Relaxed crystal structures

Sc2CuS (Cmcm), relaxed in r2SCAN+rVV10:
{"group": "Cmcm", "cell": {"a": 3.622, "b": 20.858, "c": 3.72}, "sites": [["Sc", "4c", 0, 0.0696, 0.25], ["Sc", "4c", 0, 0.316, 0.25], ["Cu", "4c", 0, 0.4601, 0.25], ["S", "4c", 0, 0.1921, 0.25]]}

KCuSc2S4 (R3m), relaxed in r2SCAN+rVV10:
{"group": "R3m", "cell": {"a": 3.76, "c": 39.617}, "sites": [["K", "3a", 0, 0, 0], ["Sc", "3a", 0, 0, 0.4262], ["Sc", "3a", 0, 0, 0.5758], ["Cu", "3a", 0, 0, 0.8184], ["S", "3a", 0, 0, 0.7243], ["S", "3a", 0, 0, 0.1306], ["S", "3a", 0, 0, 0.8747], ["S", "3a", 0, 0, 0.279]]}

CsCuSc2S4 (P2/m), relaxed in r2SCAN+rVV10:
{"group": "P2/m", "cell": {"a": 6.547, "b": 3.781, "c": 14.113, "beta": 98.91}, "sites": [["Cs", "1c", 0, 0, 0.5], ["Cs", "1h", 0.5, 0.5, 0.5], ["Cu", "2m", 0.1933, 0, 0.0507], ["Sc", "2m", 0.5696, 0, 0.2132], ["Sc", "2n", 0.0731, 0.5, 0.2128], ["S", "2m", 0.8731, 0, 0.1127], ["S", "2n", 0.3688, 0.5, 0.1094], ["S", "2m", 0.2727, 0, 0.3148], ["S", "2n", 0.7704, 0.5, 0.3137]]}

CuSc2InS4 (P2/m), relaxed in r2SCAN+rVV10:
{"group": "P2/m", "cell": {"a": 6.432, "b": 3.722, "c": 13.583, "beta": 99.01}, "sites": [["In", "1c", 0, 0, 0.5], ["In", "1h", 0.5, 0.5, 0.5], ["Cu", "2m", 0.1945, 0, 0.0524], ["Sc", "2m", 0.5743, 0, 0.2244], ["Sc", "2n", 0.0774, 0.5, 0.2228], ["S", "2m", 0.8732, 0, 0.1174], ["S", "2n", 0.3754, 0.5, 0.1146], ["S", "2m", 0.2782, 0, 0.3316], ["S", "2n", 0.7775, 0.5, 0.3312]]}

TlCuSc2S4 (P2/m), relaxed in r2SCAN+rVV10:
{"group": "P2/m", "cell": {"a": 6.468, "b": 3.74, "c": 13.628, "beta": 99.05}, "sites": [["Tl", "1c", 0, 0, 0.5], ["Tl", "1h", 0.5, 0.5, 0.5], ["Cu", "2m", 0.1943, 0, 0.0524], ["Sc", "2m", 0.5735, 0, 0.223], ["Sc", "2n", 0.0768, 0.5, 0.2216], ["S", "2m", 0.8734, 0, 0.1169], ["S", "2n", 0.3738, 0.5, 0.1139], ["S", "2m", 0.2772, 0, 0.3287], ["S", "2n", 0.7761, 0.5, 0.3281]]}

CuSc2InS4 (Pmma), relaxed in r2SCAN+rVV10:
{"group": "Pmma", "cell": {"a": 26.861, "b": 3.714, "c": 6.417}, "sites": [["In", "2e", 0.25, 0, 0.8356], ["In", "2f", 0.25, 0.5, 0.3355], ["Cu", "4i", 0.0261, 0, 0.1774], ["Sc", "4i", 0.1123, 0, 0.5003], ["Sc", "4j", 0.1114, 0.5, 0.0041], ["S", "4i", 0.0586, 0, 0.8343], ["S", "4j", 0.0573, 0.5, 0.3383], ["S", "4i", 0.1659, 0, 0.1687], ["S", "4j", 0.1658, 0.5, 0.6684]]}

Cu3Sc5In2S10 (P2/m), relaxed in r2SCAN+rVV10:
{"group": "P2/m", "cell": {"a": 6.415, "b": 3.714, "c": 32.882, "beta": 90.04}, "sites": [["In", "2m", 0.8364, 0, 0.2043], ["In", "2n", 0.3362, 0.5, 0.2042], ["Cu", "2m", 0.1775, 0, 0.0214], ["Cu", "2m", 0.1788, 0, 0.3871], ["Cu", "2m", 0.8246, 0, 0.4298], ["Sc", "2m", 0.5007, 0, 0.0917], ["Sc", "2n", 0.0044, 0.5, 0.091], ["Sc", "2m", 0.5017, 0, 0.3167], ["Sc", "2n", 0.0053, 0.5, 0.3175], ["Sc", "1g", 0.5, 0, 0.5], ["Sc", "1f", 0, 0.5, 0.5], ["S", "2m", 0.8345, 0, 0.0479], ["S", "2n", 0.3385, 0.5, 0.0468], ["S", "2m", 0.1691, 0, 0.1355], ["S", "2n", 0.6689, 0.5, 0.1355], ["S", "2m", 0.1698, 0, 0.2729], ["S", "2n", 0.6695, 0.5, 0.273], ["S", "2m", 0.8357, 0, 0.3606], ["S", "2n", 0.3398, 0.5, 0.3617], ["S", "2m", 0.1677, 0, 0.4563], ["S", "2n", 0.6637, 0.5, 0.4554]]}

Cu3Sc5In2S10 (P3m1), relaxed in r2SCAN+rVV10:
{"group": "P3m1", "cell": {"a": 3.717, "c": 32.848}, "sites": [["S", "1b", "1/3", "2/3", 0], ["Sc", "1a", 0, 0, 0.0422], ["S", "1c", "2/3", "1/3", 0.089], ["Cu", "1b", "1/3", "2/3", 0.1146], ["S", "1b", "1/3", "2/3", 0.1829], ["Sc", "1a", 0, 0, 0.224], ["S", "1c", "2/3", "1/3", 0.2701], ["In", "1b", "1/3", "2/3", 0.334], ["S", "1c", "2/3", "1/3", 0.409], ["Sc", "1a", 0, 0, 0.4512], ["S", "1b", "1/3", "2/3", 0.498], ["Cu", "1c", "2/3", "1/3", 0.5235], ["S", "1c", "2/3", "1/3", 0.5919], ["Sc", "1a", 0, 0, 0.6331], ["S", "1b", "1/3", "2/3", 0.68], ["Cu", "1c", "2/3", "1/3", 0.7055], ["S", "1c", "2/3", "1/3", 0.7739], ["Sc", "1a", 0, 0, 0.8149], ["S", "1b", "1/3", "2/3", 0.8611], ["In", "1c", "2/3", "1/3", 0.925]]}

TlCuSc2SeS3 (P2/m), relaxed in r2SCAN+rVV10:
{"group": "P2/m", "cell": {"a": 6.532, "b": 3.778, "c": 13.803, "beta": 99.2}, "sites": [["Tl", "1c", 0, 0, 0.5], ["Tl", "1h", 0.5, 0.5, 0.5], ["Cu", "2m", 0.1951, 0, 0.0538], ["Sc", "2m", 0.5772, 0, 0.2196], ["Sc", "2n", 0.0682, 0.5, 0.2164], ["S", "2m", 0.8715, 0, 0.1138], ["S", "2n", 0.3701, 0.5, 0.1139], ["Se", "2m", 0.277, 0, 0.3316], ["S", "2n", 0.7746, 0.5, 0.3234]]}

Tl5Cu4Sc10S20 (P2/m), relaxed in r2SCAN+rVV10:
{"group": "P2/m", "cell": {"a": 6.453, "b": 3.738, "c": 34.245, "beta": 89.85}, "sites": [["Tl", "1a", 0, 0, 0], ["Tl", "2m", 0.6686, 0, 0.3911], ["Tl", "2n", 0.1696, 0.5, 0.3906], ["Cu", "2m", 0.6562, 0, 0.1737], ["Cu", "2m", 0.0167, 0, 0.2148], ["Sc", "2m", 0.3355, 0, 0.1051], ["Sc", "2n", 0.8276, 0.5, 0.1058], ["Sc", "2m", 0.3366, 0, 0.2821], ["Sc", "2n", 0.84, 0.5, 0.2816], ["Sc", "1c", 0, 0, 0.5], ["Sc", "1h", 0.5, 0.5, 0.5], ["S", "2m", 0.6656, 0, 0.0661], ["S", "2n", 0.1655, 0.5, 0.0663], ["S", "2m", 0.9976, 0, 0.1491], ["S", "2n", 0.4945, 0.5, 0.1508], ["S", "2m", 0.6724, 0, 0.2404], ["S", "2n", 0.1737, 0.5, 0.2394], ["S", "2m", 0.0042, 0, 0.3238], ["S", "2n", 0.5037, 0.5, 0.3235], ["S", "2m", 0.3341, 0, 0.4584], ["S", "2n", 0.8342, 0.5, 0.4583]]}

Tl4Cu5Sc9S18 (P31m), relaxed in r2SCAN+rVV10:
{"group": "P31m", "cell": {"a": 6.481, "c": 21.313}, "sites": [["Tl", "1a", 0, 0, 0], ["Tl", "3c", 0.3336, 0, 0.6693], ["Cu", "3c", 0.3252, 0, 0.2983], ["Cu", "2b", "1/3", "2/3", 0.3685], ["Sc", "3c", 0.6705, 0, 0.1804], ["Sc", "3c", 0.667, 0, 0.4807], ["Sc", "3c", 0.6668, 0, 0.8378], ["S", "3c", 0.3355, 0, 0.1218], ["S", "1a", 0, 0, 0.2581], ["S", "2b", "1/3", "2/3", 0.2576], ["S", "3c", 0.3304, 0, 0.4076], ["S", "1a", 0, 0, 0.5428], ["S", "2b", "1/3", "2/3", 0.5421], ["S", "1a", 0, 0, 0.765], ["S", "2b", "1/3", "2/3", 0.7652], ["S", "3c", 0.3331, 0, 0.8992]]}

Tl5Cu4Sc10Se4S16 (P2/m), relaxed in r2SCAN+rVV10:
{"group": "P2/m", "cell": {"a": 6.498, "b": 3.76, "c": 34.497, "beta": 89.98}, "sites": [["Tl", "1a", 0, 0, 0], ["Tl", "2m", 0.6669, 0, 0.3923], ["Tl", "2n", 0.168, 0.5, 0.3918], ["Cu", "2m", 0.6545, 0, 0.1771], ["Cu", "2m", 0.0125, 0, 0.218], ["Sc", "2m", 0.3321, 0, 0.1111], ["Sc", "2n", 0.8246, 0.5, 0.1105], ["Sc", "2m", 0.3331, 0, 0.2844], ["Sc", "2n", 0.8367, 0.5, 0.284], ["Sc", "1c", 0, 0, 0.5], ["Sc", "1h", 0.5, 0.5, 0.5], ["Se", "2m", 0.6587, 0, 0.0658], ["Se", "2n", 0.1649, 0.5, 0.0668], ["S", "2m", 0.9936, 0, 0.1525], ["S", "2n", 0.4943, 0.5, 0.1544], ["S", "2m", 0.6694, 0, 0.2434], ["S", "2n", 0.1684, 0.5, 0.2421], ["S", "2m", 0.0018, 0, 0.3256], ["S", "2n", 0.5004, 0.5, 0.3252], ["S", "2m", 0.3335, 0, 0.4589], ["S", "2n", 0.8336, 0.5, 0.4588]]}

Tl5Cu4Sc10S20 (P-1), relaxed in r2SCAN+rVV10:
{"group": "P-1", "cell": {"a": 6.478, "b": 9.895, "c": 13.509, "alpha": 84.13, "beta": 94.5, "gamma": 70.97}, "sites": [["Tl", "1b", 0, 0, 0.5], ["Tl", "2i", 0.4005, 0.1991, 0.4998], ["Tl", "2i", 0.7998, 0.3991, 0.4998], ["Cu", "2i", 0.8431, 0.1167, 0.948], ["Cu", "2i", 0.2511, 0.3156, 0.9505], ["Sc", "2i", 0.6588, 0.2601, 0.2205], ["Sc", "2i", 0.0571, 0.4545, 0.2201], ["Sc", "2i", 0.4618, 0.6523, 0.2211], ["Sc", "2i", 0.8601, 0.8527, 0.223], ["Sc", "2i", 0.2651, 0.0548, 0.2218], ["S", "2i", 0.9019, 0.0737, 0.1173], ["S", "2i", 0.3013, 0.2747, 0.1185], ["S", "2i", 0.6986, 0.4768, 0.1152], ["S", "2i", 0.0952, 0.6771, 0.1124], ["S", "2i", 0.5005, 0.8743, 0.1125], ["S", "2i", 0.2209, 0.8337, 0.3286], ["S", "2i", 0.624, 0.0353, 0.3282], ["S", "2i", 0.0238, 0.2329, 0.3284], ["S", "2i", 0.4205, 0.4333, 0.3293], ["S", "2i", 0.8203, 0.6335, 0.33]]}

Tl5Cu4Sc10S20 (Cmcm), relaxed in r2SCAN+rVV10:
{"group": "Cmcm", "cell": {"a": 18.766, "b": 12.846, "c": 13.235}, "sites": [["Tl", "4c", 0, 0.1047, 0.25], ["Tl", "8g", 0.1973, 0.1054, 0.25], ["Tl", "8g", 0.4027, 0.1162, 0.25], ["Cu", "8g", 0.199, 0.8328, 0.25], ["Cu", "8g", 0.4002, 0.8312, 0.25], ["Sc", "8f", 0, 0.3654, 0.0599], ["Sc", "16h", 0.2001, 0.3674, 0.0626], ["Sc", "16h", 0.401, 0.3665, 0.0659], ["S", "4a", 0, 0, 0], ["S", "8e", 0.1997, 0, 0], ["S", "8e", 0.3996, 0, 0], ["S", "4c", 0, 0.4296, 0.25], ["S", "8g", 0.1994, 0.43, 0.25], ["S", "8g", 0.4032, 0.4243, 0.25], ["S", "8f", 0, 0.2618, 0.6054], ["S", "16h", 0.2008, 0.2614, 0.6046], ["S", "16h", 0.3998, 0.2612, 0.6038]]}
